Relaxed point defects in Ge2TeSe (Pm)

Each is one defect in a periodic cell, named by the atoms that it adds and removes. Nearby atoms may have rearranged, and its site needn't be the most stable one. Unless it was free, the lattice is the bulk crystal's, which may come from another functional.

Rh in place of one Ge atom (Ge23RhSe12Te12, charge +1), relaxed in r2SCAN+rVV10:
48
Lattice="4.7294 -8.0892 -5.8856 4.7294 8.0892 -5.8856 3.3687 0 11.7906" pbc="T T T"
Te 9.002 0.055 -8.752
Ge 8.976 0.01 -5.92
Ge 4.747 4.134 -5.894
Ge 4.766 -3.979 -5.847
Se 6.455 -2.044 -5.729
Se 6.436 1.978 -5.694
Se 6.374 -6.076 -5.423
Ge 6.497 -2.001 -3.158
Ge 6.5 6.067 -3.156
Ge 6.515 2.027 -3.138
Rh 6.327 -6.066 -2.886
Te 4.207 4.024 -2.856
Te 8.47 4.04 -2.862
Te 4.259 -4.188 -2.835
Te 8.259 -4.215 -2.842
Te 4.196 -0.039 -2.847
Te 8.482 -0.046 -2.84
Se 5.991 -6.129 -0.176
Ge 8.493 -3.974 -0.012
Ge 4.226 -3.91 -0.013
Ge 4.228 0.093 0.047
Ge 8.576 0.054 0.001
Ge 4.216 4.065 0.041
Ge 8.502 4.168 0.012
Se 5.982 -2.062 0.144
Ge 12.749 0.109 0.085
Se 10.289 1.975 0.125
Se 1.735 -2.07 0.168
Se 10.278 -2.067 0.155
Se 5.945 1.977 0.229
Se 5.971 5.992 0.232
Ge 6.091 -6.07 2.537
Ge 6.06 -2.016 2.696
Ge 10.331 -2.04 2.729
Ge 10.286 2.014 2.7
Ge 6.012 1.998 2.79
Ge 6.039 6.023 2.812
Te 8.039 -0.029 3.048
Te 8.028 3.969 3.026
Te 7.966 -4.097 3.052
Te 3.497 0.132 3.09
Ge 3.76 0.075 5.935
Ge 8.079 0.076 5.911
Se 5.464 -2.012 6.095
Se 5.5 1.986 6.109
Ge 5.606 -2.009 8.639
Ge 5.608 2.025 8.646
Te 3.259 -0.042 8.958

Rh in place of one Ge atom (Ge23RhSe12Te12, charge +3), loosely relaxed in r2SCAN+rVV10:
48
Lattice="4.7294 -8.0892 -5.8856 4.7294 8.0892 -5.8856 3.3687 0 11.7906" pbc="T T T"
Ge 9.372 0.058 -11.663
Te 9.023 0.109 -8.726
Ge 9.022 0.01 -5.879
Ge 4.772 4.056 -5.876
Ge 4.763 -4.014 -5.835
Se 6.433 -2.026 -5.658
Se 6.428 1.967 -5.695
Se 6.352 -6.097 -5.379
Ge 6.497 -2.037 -3.115
Ge 6.489 2.018 -3.14
Ge 6.502 5.994 -3.118
Rh 6.311 -6.088 -2.889
Te 8.45 -0.037 -2.877
Te 4.178 4.009 -2.852
Te 4.221 -4.215 -2.827
Te 8.259 -4.231 -2.84
Te 4.202 -0.031 -2.843
Te 8.456 4.021 -2.841
Se 6.014 -6.095 -0.012
Ge 8.524 -4.017 -0.022
Ge 4.211 -3.926 0.044
Ge 4.234 0.087 0.025
Ge 8.561 0.073 0.01
Ge 8.519 4.141 0.023
Ge 4.229 4.052 0.061
Se 1.73 -2.053 0.236
Se 5.926 -2.04 0.177
Se 10.264 -2.03 0.163
Se 5.975 1.998 0.211
Se 10.271 1.989 0.16
Se 5.972 6.005 0.258
Ge 6.124 -6.098 2.633
Ge 10.318 -2.05 2.691
Ge 6.028 -2.023 2.722
Ge 10.248 1.98 2.722
Ge 6.05 1.986 2.763
Ge 6.015 6 2.831
Te 8.019 -4.039 3.047
Te 8.015 -0.05 3.034
Te 8.023 3.987 3.044
Te 3.438 0.126 3.119
Ge 8.067 0.055 5.918
Ge 3.782 0.04 5.976
Se 5.487 -2.005 6.114
Se 5.511 1.977 6.092
Ge 5.643 -2.042 8.641
Ge 5.595 2.004 8.629
Te 3.242 -0.071 8.98

Rh in place of one Ge atom (Ge23RhSe12Te12, charge -1), loosely relaxed in r2SCAN+rVV10:
48
Lattice="4.7294 -8.0892 -5.8856 4.7294 8.0892 -5.8856 3.3687 0 11.7906" pbc="T T T"
Te 9.017 0.048 -8.559
Ge 4.877 -4.021 -6.021
Se 6.461 -2.02 -5.741
Ge 8.98 0.075 -5.744
Se 6.402 1.983 -5.639
Se 6.361 6.076 -5.634
Ge 4.948 -7.652 -5.436
Rh 6.18 -6.284 -3.575
Ge 6.445 -2.057 -3.17
Ge 6.475 2.017 -3.1
Ge 6.489 6.021 -3.087
Te 4.336 -4.285 -2.89
Te 8.218 -4.288 -2.921
Te 4.137 -0.081 -2.875
Te 4.172 4.003 -2.871
Te 8.45 -0.081 -2.777
Te 8.444 4.022 -2.805
Se 1.956 2.223 -0.179
Ge 8.496 -4.078 -0.115
Ge 4.219 -4.015 -0.058
Ge 8.579 0.045 0.047
Se 10.303 -2.104 0.095
Se 5.894 -2.049 0.129
Ge 4.185 0.098 0.07
Ge 4.224 4.07 0.079
Ge 8.425 4.155 0.078
Se 5.946 1.971 0.224
Se 10.231 1.981 0.243
Se 6.006 6.041 0.247
Se 5.941 -6.079 0.264
Ge 5.963 -1.992 2.65
Ge 10.313 -2.06 2.655
Ge 6.044 -6.067 2.791
Ge 5.96 2.003 2.806
Ge 10.27 2.004 2.792
Ge 6.051 6.044 2.841
Te 3.446 0.083 2.931
Te 8.014 -4.01 2.957
Te 7.973 -0.036 3.066
Te 7.983 3.964 3.084
Ge 8.05 0.101 5.945
Ge 3.661 0.017 5.995
Se 5.432 1.949 6.029
Ge 7.996 4.23 5.99
Se 5.401 -2.022 6.086
Ge 5.522 -2.005 8.623
Ge 5.536 2.019 8.656
Te 3.299 -0.046 8.908

Rh in place of one Ge atom (Ge23RhSe12Te12, charge -3), loosely relaxed in r2SCAN+rVV10:
48
Lattice="4.7294 -8.0892 -5.8856 4.7294 8.0892 -5.8856 3.3687 0 11.7906" pbc="T T T"
Te 8.996 0.098 -8.753
Ge 9.009 0.093 -5.782
Se 6.419 -2.269 -5.709
Se 6.374 2.017 -5.679
Rh 5.289 -6.122 -4.671
Ge 6.5 -2.104 -3.181
Ge 6.434 2.055 -3.129
Ge 6.54 6.165 -3.066
Te 8.56 -4.152 -2.89
Te 4.264 -4.157 -2.78
Te 4.319 -0.118 -2.845
Te 8.449 -0.022 -2.816
Te 8.428 4.043 -2.779
Te 4.264 4.054 -2.817
Se 2.477 2.013 -0.209
Ge 8.715 -4.139 -0.008
Ge 4.228 -3.972 0.112
Se 10.365 -2.195 0.088
Ge 12.618 0.037 0.07
Ge 4.253 0.061 0.101
Ge 8.184 0.281 0.106
Ge 3.83 4.225 0.123
Ge 8.303 4.233 0.134
Se 1.644 -1.977 0.228
Se 6.091 1.878 0.208
Se 9.969 2.081 0.24
Se 6.079 6.24 0.219
Se 5.913 -6.058 0.263
Se 6.061 -2.22 0.274
Ge 10.331 -2.059 2.639
Ge 6.089 -6.056 2.799
Ge 5.958 -1.99 2.795
Ge 10.233 2.061 2.787
Ge 6.023 2.003 2.853
Ge 5.922 6.031 2.852
Te 8.178 -4.128 3.024
Te 3.803 -0.012 3.011
Te 8.052 -0.071 3.089
Te 8.022 4.037 3.102
Ge 7.917 -4.198 5.931
Ge 3.743 -0.057 6.006
Ge 7.904 0.274 5.993
Se 5.721 1.876 5.968
Ge 7.962 4.202 6.023
Se 5.406 -2.052 6.191
Ge 5.594 -2.045 8.774
Te 3.394 0.023 8.924
Ge 5.62 2.003 8.853

Rh in place of one Ge atom (Ge23RhSe12Te12, charge -2, atomic moments summing to 0.7 μB), loosely relaxed in r2SCAN+rVV10:
48
Lattice="4.7294 -8.0892 -5.8856 4.7294 8.0892 -5.8856 3.3687 0 11.7906" pbc="T T T"
Te 8.965 0.101 -8.741
Ge 9.001 0.127 -5.77
Se 6.458 -2.279 -5.702
Se 6.361 2.023 -5.674
Se 6.341 6.115 -5.657
Rh 5.28 -6.155 -4.649
Ge 6.515 -2.117 -3.178
Ge 6.426 2.051 -3.128
Ge 6.5 6.164 -3.065
Te 8.54 -4.166 -2.853
Te 4.275 -4.206 -2.811
Te 4.295 -0.136 -2.823
Te 8.433 -0.024 -2.805
Te 4.237 4.044 -2.806
Te 8.402 4.032 -2.8
Se 2.454 1.968 -0.204
Ge 8.714 -4.11 -0.018
Ge 12.631 0 0.04
Ge 4.291 -3.951 0.115
Se 10.392 -2.149 0.072
Ge 4.285 0.055 0.098
Ge 8.209 0.308 0.093
Ge 3.889 4.19 0.1
Ge 8.307 4.251 0.123
Se 6.086 1.886 0.208
Se 9.97 2.122 0.25
Se 6.025 6.241 0.221
Se 5.935 -6.037 0.288
Se 6.111 -2.198 0.275
Ge 10.336 -2.047 2.628
Ge 6.1 -6.04 2.83
Ge 5.982 -1.982 2.802
Ge 6.017 1.995 2.847
Ge 10.2 2.075 2.792
Ge 5.892 6.037 2.835
Te 8.182 -4.144 3.03
Te 3.796 -0.027 3.026
Te 8.048 -0.07 3.108
Te 7.988 4.046 3.091
Ge 7.964 -4.181 5.939
Ge 3.796 -0.039 5.941
Ge 7.922 0.256 5.99
Se 5.701 1.875 5.986
Ge 7.945 4.2 5.994
Se 5.424 -2.049 6.165
Ge 5.602 -2.042 8.735
Ge 5.593 1.994 8.879
Te 3.364 -0.006 8.965

Rh in place of one Ge atom (Ge23RhSe12Te12, atomic moments summing to 0.8 μB), relaxed in r2SCAN+rVV10:
48
Lattice="4.7294 -8.0892 -5.8856 4.7294 8.0892 -5.8856 3.3687 0 11.7906" pbc="T T T"
Te 9.101 0.06 -8.724
Ge 9.045 0.021 -5.892
Ge 4.8 4.052 -5.878
Se 6.307 -6.004 -5.663
Se 6.402 -2.048 -5.722
Se 6.46 1.916 -5.666
Ge 6.477 -2.033 -3.154
Ge 6.52 6.032 -3.195
Rh 6.353 -6.065 -3.051
Ge 6.525 1.997 -3.099
Te 8.274 -4.209 -2.875
Te 4.302 -4.214 -2.782
Te 8.504 -0.089 -2.848
Te 4.163 -0.033 -2.842
Te 4.217 4.005 -2.844
Te 8.473 4.01 -2.789
Ge 8.477 -4.002 -0.037
Ge 4.105 -3.81 0.024
Ge 8.627 0.004 -0.003
Ge 4.156 0.142 0.045
Ge 4.242 4.052 0.047
Se 6.041 -6.206 0.097
Se 1.839 -2.206 0.127
Ge 8.425 4.279 0.054
Se 10.279 -2.104 0.158
Se 5.866 -1.961 0.183
Se 10.383 1.868 0.156
Se 5.925 1.984 0.226
Se 6.053 5.937 0.25
Ge 6.033 -6.081 2.652
Ge 6.014 -1.96 2.726
Ge 10.343 -2.045 2.73
Ge 10.364 1.977 2.732
Ge 5.997 1.997 2.8
Ge 6.074 5.993 2.856
Te 7.982 -4.029 3.015
Te 8.027 -0.027 3.047
Te 3.491 0.13 3.066
Te 8.051 3.922 3.066
Ge 7.922 -7.797 5.907
Ge 8.045 -3.956 5.87
Ge 8.069 0.036 5.908
Ge 3.669 0.175 5.914
Se 5.416 -1.991 6.113
Se 5.446 2.036 6.108
Ge 5.591 -2.012 8.66
Ge 5.57 2.054 8.692
Te 3.28 -0.052 8.952

Rh in place of one Ge atom (Ge23RhSe12Te12, charge +2, atomic moments summing to 0.7 μB), relaxed in r2SCAN+rVV10:
48
Lattice="4.7294 -8.0892 -5.8856 4.7294 8.0892 -5.8856 3.3687 0 11.7906" pbc="T T T"
Te 9.017 0.079 -8.738
Ge 9.002 0.005 -5.901
Ge 4.775 4.086 -5.889
Ge 4.746 -3.981 -5.842
Se 6.435 -2.03 -5.693
Se 6.441 1.966 -5.698
Se 6.343 -6.064 -5.398
Ge 6.501 6.03 -3.161
Ge 6.49 -2.018 -3.135
Ge 6.506 2.02 -3.14
Rh 6.315 -6.071 -2.886
Te 4.199 -0.029 -2.851
Te 8.466 -0.048 -2.865
Te 4.202 4.02 -2.857
Te 4.235 -4.192 -2.829
Te 8.259 -4.22 -2.848
Te 8.462 4.034 -2.848
Se 5.995 -6.12 -0.09
Ge 8.509 -3.994 -0.022
Ge 4.186 -3.889 0.017
Ge 4.227 0.087 0.024
Ge 8.574 0.056 0.004
Ge 4.23 4.051 0.047
Ge 8.496 4.18 0.014
Ge 12.709 0.132 0.108
Se 10.291 1.965 0.142
Se 1.748 -2.077 0.183
Se 10.271 -2.05 0.163
Se 5.934 -2.035 0.16
Se 5.961 1.986 0.213
Se 5.986 5.985 0.242
Ge 6.101 -6.08 2.575
Ge 6.039 -2.014 2.71
Ge 10.332 -2.043 2.712
Ge 10.27 1.993 2.71
Ge 6.031 1.991 2.769
Ge 6.03 6.009 2.819
Te 7.989 -4.062 3.038
Te 8.031 -0.038 3.034
Te 8.03 3.974 3.033
Te 3.463 0.139 3.102
Ge 8.077 0.064 5.91
Ge 3.758 0.076 5.952
Se 5.462 -1.995 6.102
Se 5.498 1.994 6.101
Ge 5.621 -2.018 8.639
Ge 5.6 2.027 8.639
Te 3.244 -0.045 8.97

Rh in place of one Ge atom (Ge23RhSe12Te12, charge +2, atomic moments summing to 0.7 μB), relaxed in HSE06:
48
Lattice="4.7294 -8.0892 -5.8856 4.7294 8.0892 -5.8856 3.3687 0 11.7906" pbc="T T T"
Te 9.033 0.098 -8.74
Ge 9.007 0.012 -5.893
Ge 4.783 4.087 -5.89
Ge 4.736 -3.977 -5.827
Se 6.423 -2.032 -5.683
Se 6.435 1.964 -5.693
Se 6.333 -6.056 -5.347
Ge 6.506 6.022 -3.164
Ge 6.494 -2.017 -3.138
Ge 6.516 2.017 -3.144
Rh 6.295 -6.073 -2.881
Te 8.231 -4.235 -2.852
Te 4.195 -0.03 -2.865
Te 8.47 -0.049 -2.879
Te 4.194 4.015 -2.872
Te 8.467 4.033 -2.857
Te 4.249 -4.195 -2.825
Se 5.997 -6.118 -0.076
Ge 8.507 -3.998 -0.02
Ge 4.187 -3.892 0.027
Ge 4.227 0.084 0.024
Ge 8.584 0.056 0.001
Ge 4.232 4.051 0.049
Ge 8.502 4.178 0.016
Ge 12.712 0.134 0.12
Se 1.748 -2.071 0.188
Se 10.267 -2.051 0.154
Se 5.923 -2.029 0.161
Se 5.956 1.984 0.218
Se 10.292 1.965 0.152
Se 5.983 5.984 0.253
Ge 6.109 -6.078 2.573
Ge 10.329 -2.062 2.687
Ge 6.052 -2.018 2.704
Ge 10.281 1.995 2.71
Ge 6.038 1.987 2.767
Ge 6.045 6.011 2.817
Te 7.995 -4.063 3.034
Te 8.035 -0.037 3.022
Te 8.028 3.97 3.024
Te 3.443 0.15 3.107
Ge 8.08 0.062 5.909
Ge 3.752 0.078 5.963
Se 5.457 -1.992 6.11
Se 5.485 1.997 6.087
Ge 5.617 -2.003 8.638
Ge 5.612 2.022 8.61
Te 3.245 -0.044 8.964

Rh in place of one Ge atom (Ge23RhSe12Te12, charge +1), relaxed in HSE06:
48
Lattice="4.7294 -8.0892 -5.8856 4.7294 8.0892 -5.8856 3.3687 0 11.7906" pbc="T T T"
Te 9.011 0.064 -8.753
Ge 8.983 0.012 -5.914
Ge 4.757 4.133 -5.893
Ge 4.761 -3.98 -5.832
Se 6.441 -2.045 -5.719
Se 6.43 1.977 -5.691
Se 6.37 -6.067 -5.372
Ge 6.496 -2.003 -3.156
Ge 6.505 6.064 -3.157
Ge 6.528 2.023 -3.144
Rh 6.311 -6.069 -2.879
Te 4.192 -0.038 -2.859
Te 4.201 4.02 -2.873
Te 8.474 4.038 -2.868
Te 4.27 -4.194 -2.834
Te 8.233 -4.229 -2.843
Te 8.481 -0.057 -2.85
Se 5.989 -6.13 -0.176
Ge 8.497 -3.98 -0.005
Ge 4.228 -3.913 -0.009
Ge 8.583 0.056 -0.003
Ge 4.217 4.064 0.039
Ge 8.504 4.168 0.016
Se 5.968 -2.053 0.147
Ge 4.225 0.09 0.05
Ge 12.753 0.114 0.095
Se 10.286 1.975 0.133
Se 1.733 -2.064 0.173
Se 10.275 -2.064 0.151
Se 5.938 1.975 0.231
Se 5.971 5.99 0.242
Ge 6.099 -6.067 2.53
Ge 10.332 -2.052 2.711
Ge 6.074 -2.02 2.692
Ge 10.295 2.014 2.699
Ge 6.017 1.997 2.785
Ge 6.057 6.028 2.81
Te 7.969 -4.102 3.046
Te 8.042 -0.027 3.038
Te 8.027 3.967 3.017
Te 3.48 0.147 3.09
Ge 3.76 0.075 5.941
Ge 8.083 0.073 5.91
Se 5.459 -2.01 6.102
Se 5.487 1.989 6.099
Ge 5.605 -1.993 8.636
Ge 5.619 2.026 8.625
Te 3.259 -0.036 8.953

Rh in place of one Ge atom (Ge23RhSe12Te12, atomic moments summing to 0.8 μB), relaxed in HSE06:
48
Lattice="4.7294 -8.0892 -5.8856 4.7294 8.0892 -5.8856 3.3687 0 11.7906" pbc="T T T"
Te 9.126 0.069 -8.726
Ge 9.055 0.027 -5.886
Ge 4.822 4.039 -5.879
Se 6.298 -5.982 -5.704
Se 6.394 -2.043 -5.715
Se 6.463 1.908 -5.658
Ge 6.48 -2.038 -3.157
Ge 6.538 6.028 -3.207
Rh 6.336 -6.06 -3.067
Ge 6.536 1.99 -3.098
Te 8.253 -4.22 -2.887
Te 4.153 -0.033 -2.851
Te 4.213 4.004 -2.862
Te 4.314 -4.211 -2.778
Te 8.503 -0.098 -2.844
Te 8.47 4.008 -2.786
Ge 8.474 -4.016 -0.038
Ge 4.094 -3.804 0.036
Ge 8.642 -0.002 0.001
Ge 4.151 0.144 0.045
Ge 4.246 4.051 0.044
Se 1.861 -2.226 0.119
Ge 8.411 4.303 0.062
Se 6.041 -6.216 0.158
Se 10.266 -2.115 0.154
Se 5.844 -1.945 0.189
Se 10.395 1.859 0.163
Se 5.913 1.983 0.232
Se 6.058 5.93 0.261
Ge 6.033 -6.092 2.681
Ge 10.336 -2.072 2.71
Ge 6.023 -1.965 2.726
Ge 10.397 1.972 2.735
Ge 6.002 1.995 2.799
Ge 6.102 5.996 2.854
Te 7.973 -4.035 3.011
Te 8.025 -0.028 3.041
Te 3.47 0.153 3.054
Te 8.052 3.913 3.056
Ge 7.913 -7.768 5.902
Ge 8.051 -3.956 5.867
Ge 8.074 0.032 5.913
Ge 3.655 0.184 5.92
Se 5.4 -1.974 6.127
Se 5.429 2.037 6.102
Ge 5.579 -1.99 8.663
Ge 5.578 2.055 8.684
Te 3.28 -0.048 8.951

Rh in place of one Ge atom (Ge23RhSe12Te12, charge -1), relaxed in HSE06:
48
Lattice="4.7294 -8.0892 -5.8856 4.7294 8.0892 -5.8856 3.3687 0 11.7906" pbc="T T T"
Te 9.028 0.078 -8.545
Ge 4.869 -4.01 -6.021
Ge 4.694 0.1 -5.841
Se 6.455 -2.016 -5.729
Ge 8.989 0.072 -5.732
Se 6.407 1.982 -5.637
Se 6.368 6.073 -5.619
Ge 4.965 -7.635 -5.425
Rh 6.158 -6.3 -3.581
Ge 6.458 -2.07 -3.169
Ge 6.489 2.014 -3.106
Ge 6.499 6.024 -3.083
Te 4.353 -4.321 -2.889
Te 8.207 -4.304 -2.935
Te 4.134 -0.079 -2.899
Te 4.162 3.993 -2.88
Te 8.452 -0.078 -2.779
Te 8.441 4.018 -2.813
Se 1.943 2.248 -0.174
Ge 8.495 -4.087 -0.129
Ge 4.226 -4.017 -0.05
Se 10.285 -2.119 0.091
Se 5.88 -2.042 0.14
Ge 4.177 0.103 0.079
Ge 8.585 0.051 0.056
Ge 4.217 4.068 0.089
Ge 8.434 4.149 0.086
Se 5.927 1.979 0.245
Se 5.937 -6.079 0.274
Se 10.233 1.983 0.254
Se 6 6.035 0.252
Ge 10.322 -2.07 2.641
Ge 5.975 -1.99 2.656
Ge 6.049 -6.068 2.785
Ge 5.972 2.003 2.816
Ge 10.278 2.003 2.799
Ge 6.059 6.039 2.823
Te 3.41 0.111 2.894
Te 8.008 -4.002 2.955
Te 7.973 -0.039 3.057
Te 7.972 3.959 3.067
Ge 3.657 0.026 5.994
Se 5.426 1.946 6.039
Ge 8.002 4.228 5.997
Se 5.388 -2.015 6.093
Ge 5.532 -2.002 8.619
Ge 5.554 2.017 8.656
Te 3.297 -0.048 8.87

Rh in place of one Ge atom (Ge23RhSe12Te12, charge -2, atomic moments summing to 0.7 μB), relaxed in HSE06:
48
Lattice="4.7294 -8.0892 -5.8856 4.7294 8.0892 -5.8856 3.3687 0 11.7906" pbc="T T T"
Te 8.946 0.096 -8.768
Ge 9.014 0.126 -5.757
Se 6.495 -2.309 -5.701
Se 6.335 2.046 -5.677
Se 6.334 6.117 -5.652
Rh 5.211 -6.177 -4.669
Ge 6.544 -2.106 -3.166
Ge 6.411 2.053 -3.146
Ge 6.504 6.167 -3.064
Te 4.257 -4.237 -2.83
Te 8.563 -4.159 -2.849
Te 4.291 -0.154 -2.828
Te 8.414 -0.026 -2.822
Te 4.219 4.041 -2.799
Te 8.377 4.018 -2.818
Se 2.416 1.97 -0.177
Ge 8.724 -4.094 -0.018
Ge 12.655 -0.027 0.006
Ge 4.327 -3.969 0.136
Se 10.403 -2.16 0.082
Ge 4.252 0.072 0.083
Ge 8.178 0.331 0.12
Ge 3.859 4.192 0.106
Ge 8.313 4.27 0.135
Se 6.071 1.873 0.207
Se 5.979 6.255 0.237
Se 5.955 -6.043 0.315
Se 6.128 -2.235 0.287
Se 9.941 2.149 0.26
Ge 10.359 -2.028 2.628
Ge 6.151 -6.043 2.84
Ge 5.976 -1.992 2.799
Ge 6.046 2.002 2.833
Ge 10.199 2.089 2.796
Ge 5.883 6.043 2.814
Te 8.197 -4.153 3.043
Te 3.818 -0.059 3.018
Te 8.028 -0.091 3.098
Te 7.971 4.047 3.086
Ge 7.987 -4.151 5.945
Ge 3.864 0.002 5.931
Ge 7.905 0.301 5.98
Se 5.722 1.865 5.973
Ge 7.93 4.225 6.001
Se 5.427 -2.048 6.169
Ge 5.637 -2.055 8.725
Te 3.362 -0.026 8.947
Ge 5.601 1.995 8.921

Rh in place of one Ge atom (Ge23RhSe12Te12, charge -3), relaxed in HSE06:
48
Lattice="4.7294 -8.0892 -5.8856 4.7294 8.0892 -5.8856 3.3687 0 11.7906" pbc="T T T"
Te 8.97 0.093 -8.773
Ge 9.028 0.091 -5.768
Se 6.447 -2.318 -5.7
Se 6.338 2.039 -5.675
Se 6.347 6.123 -5.659
Rh 5.306 -6.141 -4.639
Ge 6.532 -2.1 -3.172
Ge 6.426 2.06 -3.143
Ge 6.549 6.168 -3.09
Te 8.582 -4.148 -2.893
Te 4.32 -0.136 -2.86
Te 4.24 -4.172 -2.793
Te 8.442 -0.025 -2.831
Te 4.254 4.048 -2.832
Te 8.408 4.034 -2.796
Se 2.452 2.011 -0.207
Ge 8.712 -4.136 0.007
Ge 4.254 -3.978 0.133
Se 10.359 -2.221 0.091
Ge 4.235 0.078 0.088
Ge 12.609 0.055 0.086
Ge 8.169 0.3 0.136
Ge 3.805 4.204 0.139
Se 6.087 1.868 0.2
Se 9.945 2.105 0.25
Ge 8.308 4.253 0.155
Se 6.047 6.264 0.229
Se 5.924 -6.053 0.276
Se 6.074 -2.253 0.279
Ge 10.338 -2.064 2.624
Ge 6.14 -6.054 2.794
Ge 5.955 -1.987 2.788
Ge 6.056 2.008 2.824
Ge 10.226 2.072 2.788
Ge 5.921 6.042 2.817
Te 8.203 -4.136 3.027
Te 3.831 -0.04 2.978
Te 8.038 -0.088 3.086
Te 8.005 4.039 3.088
Ge 7.95 -4.201 5.972
Ge 3.767 -0.027 6.026
Ge 7.878 0.317 6.008
Se 5.717 1.856 5.968
Ge 7.945 4.226 6.036
Se 5.394 -2.048 6.195
Ge 5.623 -2.051 8.763
Te 3.391 0.018 8.896
Ge 5.629 2.007 8.864

Rh in place of one Ge atom (Ge23RhSe12Te12, charge +3), relaxed in HSE06:
48
Lattice="4.7294 -8.0892 -5.8856 4.7294 8.0892 -5.8856 3.3687 0 11.7906" pbc="T T T"
Ge 9.368 0.056 -11.654
Te 9.041 0.13 -8.726
Ge 9.024 0.016 -5.872
Ge 4.776 4.06 -5.875
Ge 4.756 -4.008 -5.825
Se 6.422 1.968 -5.687
Se 6.428 -2.029 -5.649
Se 6.335 -6.091 -5.338
Ge 6.506 -2.035 -3.12
Ge 6.496 2.016 -3.14
Ge 6.501 5.989 -3.124
Rh 6.291 -6.089 -2.888
Te 4.203 -0.034 -2.858
Te 8.457 -0.028 -2.884
Te 4.168 4.003 -2.865
Te 8.231 -4.253 -2.849
Te 4.24 -4.214 -2.822
Te 8.458 4.027 -2.848
Se 6.015 -6.089 0.011
Ge 8.521 -4.018 -0.022
Ge 4.24 0.079 0.022
Ge 8.573 0.07 0.011
Ge 8.521 4.143 0.027
Ge 4.215 -3.934 0.052
Ge 4.23 4.049 0.065
Se 1.724 -2.042 0.244
Se 5.922 -2.042 0.173
Se 10.262 -2.033 0.154
Se 5.974 1.996 0.222
Se 10.266 1.994 0.173
Se 5.966 6.004 0.267
Ge 6.129 -6.094 2.63
Ge 10.319 -2.068 2.668
Ge 6.04 -2.029 2.711
Ge 10.259 1.986 2.721
Ge 6.063 1.98 2.765
Ge 6.021 5.995 2.826
Te 8.026 -4.033 3.04
Te 8.024 -0.049 3.024
Te 8.02 3.984 3.038
Te 3.413 0.133 3.123
Ge 8.074 0.056 5.918
Ge 3.779 0.041 5.987
Se 5.48 -2.001 6.12
Se 5.502 1.98 6.081
Ge 5.642 -2.03 8.638
Ge 5.607 1.992 8.603
Te 3.233 -0.075 8.97

Co in place of one Ge atom (CoGe23Se12Te12, charge +1, atomic moments summing to 2 μB), loosely relaxed in r2SCAN+rVV10:
48
Lattice="4.7294 -8.0892 -5.8856 4.7294 8.0892 -5.8856 3.3687 0 11.7906" pbc="T T T"
Te 9.022 0.055 -8.746
Ge 4.765 -4.037 -5.915
Ge 9.011 0.044 -5.874
Se 6.448 -2.064 -5.722
Se 6.432 1.967 -5.689
Co 6.402 -6.057 -3.193
Ge 6.491 -2.056 -3.162
Ge 6.461 6.059 -3.174
Ge 6.514 2.018 -3.14
Te 8.29 -4.193 -2.862
Te 8.469 -0.069 -2.85
Te 4.318 -4.227 -2.836
Te 4.177 -0.037 -2.843
Te 4.198 4.012 -2.841
Te 8.457 4.037 -2.832
Ge 4.283 -3.979 0.011
Ge 8.485 -3.987 -0.017
Ge 4.176 0.115 0.017
Ge 8.574 0.071 0.005
Ge 4.228 4.09 0.037
Ge 8.491 4.183 0.026
Se 6.002 -6.115 0.2
Se 1.701 -2.074 0.168
Se 10.257 -2.056 0.157
Se 5.96 -2.044 0.16
Se 1.67 2.001 0.178
Se 5.93 1.99 0.21
Se 10.287 1.982 0.177
Se 5.991 6.01 0.249
Ge 6.049 -2 2.697
Ge 10.337 -2.027 2.719
Ge 10.326 1.983 2.731
Ge 6.035 -6.055 2.753
Ge 5.996 2.007 2.774
Ge 6.048 6.037 2.829
Te 8.003 -4.044 3.024
Te 8.021 -0.016 3.049
Te 3.464 0.139 3.088
Te 8.018 3.969 3.056
Ge 8.053 -7.969 5.901
Ge 8.088 0.047 5.901
Ge 3.747 0.12 5.922
Ge 8.089 4.099 5.907
Se 5.461 -1.999 6.098
Se 5.491 2.005 6.104
Ge 5.611 -2.044 8.64
Ge 5.575 2.038 8.662
Te 3.279 -0.046 8.936

Co in place of one Ge atom (CoGe23Se12Te12, charge +3, atomic moments summing to 3.3 μB), loosely relaxed in r2SCAN+rVV10:
48
Lattice="4.7294 -8.0892 -5.8856 4.7294 8.0892 -5.8856 3.3687 0 11.7906" pbc="T T T"
Te 9 0.072 -8.73
Ge 4.806 -4.044 -5.907
Ge 4.76 0.03 -5.886
Ge 9.001 0.059 -5.86
Se 6.494 -2.048 -5.713
Se 6.434 1.997 -5.696
Se 6.388 6.043 -5.708
Co 6.302 -6.085 -3.229
Ge 6.543 -2.061 -3.173
Ge 6.503 2.019 -3.163
Ge 6.425 6.057 -3.175
Te 8.273 -4.235 -2.877
Te 4.344 -4.176 -2.83
Te 4.189 -0.066 -2.836
Te 8.471 -0.015 -2.846
Te 4.177 4.001 -2.839
Te 8.414 4.046 -2.833
Ge 4.307 -3.993 0.024
Ge 8.521 -4.03 -0.028
Ge 4.227 0.077 0.029
Ge 8.567 0.085 0.002
Ge 12.775 0.058 0.029
Ge 4.252 4.081 0.049
Ge 8.48 4.167 0.031
Se 10.26 -2.057 0.148
Se 5.99 -6.072 0.237
Se 5.992 -2.029 0.18
Se 1.674 1.984 0.176
Se 5.97 1.977 0.196
Se 10.26 2.031 0.18
Se 5.977 6.034 0.255
Ge 6.08 -2.002 2.704
Ge 10.326 -2.038 2.692
Ge 10.332 2.012 2.722
Ge 6.049 -6.022 2.769
Ge 5.994 2.001 2.751
Ge 6.011 6.016 2.825
Te 8.052 -4.015 3.027
Te 8.046 -0.01 3.061
Te 3.425 0.121 3.073
Te 7.964 3.977 3.056
Ge 3.776 0.076 5.923
Ge 8.045 4.094 5.908
Se 5.462 -1.982 6.108
Se 5.517 1.993 6.097
Ge 5.585 -2.012 8.641
Ge 5.595 2.006 8.646
Te 3.239 -0.054 8.921
